Relaxed surfaces of Ca3Y2C10 (C2/m)

Miller indices refer to the conventional cell with roughly a = 13.0 Å, b = 3.8 Å, c = 9.8 Å, beta = 111.1°. A slab's termination, or an adsorbate's site, needn't be the most stable one. Unless it was free, the lattice is the bulk crystal's, which may come from another functional.

A (31-2) slab (40 C, 12 Ca and 8 Y atoms), relaxed in r2SCAN:
60
Lattice="8.6231 0 0 1.0562 9.7081 0 0 0 23.4302" pbc="T T F"
C 5.833 0.342 7.635
C 4.615 4.268 7.61
C 5.079 5.441 7.605
C 8.188 6.232 7.622
C 8.665 7.398 7.632
C 6.316 1.51 7.657
C 1.013 2.316 7.728
C 3.367 8.196 7.741
C 3.848 9.374 7.739
Ca 8.619 0.008 7.801
C 1.501 3.483 7.759
Ca 7.321 3.852 7.791
Ca 2.37 5.865 7.791
Y 3.7 1.945 7.915
Y 5.992 7.751 7.878
C 5.739 7.215 10.346
C 0.317 0.659 10.422
Ca 6.172 0.997 10.423
C 3.389 1.339 10.377
C 3.871 2.531 10.351
Y 1.241 2.932 10.422
C 7.163 3.312 10.417
C 7.653 4.481 10.44
Ca 4.844 4.849 10.362
C 2.156 5.268 10.382
C 2.627 6.442 10.381
Ca 8.553 6.845 10.408
C 6.227 8.389 10.356
Y 3.53 8.788 10.383
C 9.521 9.181 10.423
Y 0.011 0.053 13.008
Ca 3.703 1.988 13.007
C 0.934 2.326 13.008
C 1.41 3.512 13.007
Y 7.401 3.905 13.048
Ca 2.377 5.848 13.022
C 8.303 6.251 13.049
C 8.774 7.424 13.048
C 3.277 8.212 12.99
C 3.767 9.381 13.013
C 6.003 0.454 13.079
C 6.485 1.646 13.053
C 4.703 4.303 13.074
C 5.191 5.478 13.084
Ca 6.086 7.844 13.068
Y 6.174 1.04 15.515
Ca 1.255 2.977 15.629
Y 4.938 4.941 15.552
Ca 8.561 6.827 15.639
Ca 3.609 8.84 15.639
C 0.238 0.668 15.702
C 7.082 3.319 15.691
C 7.563 4.497 15.689
C 9.43 9.21 15.672
C 3.558 1.475 15.773
C 4.042 2.643 15.795
C 2.265 5.295 15.798
C 2.743 6.461 15.808
C 5.851 7.252 15.825
C 6.316 8.425 15.821
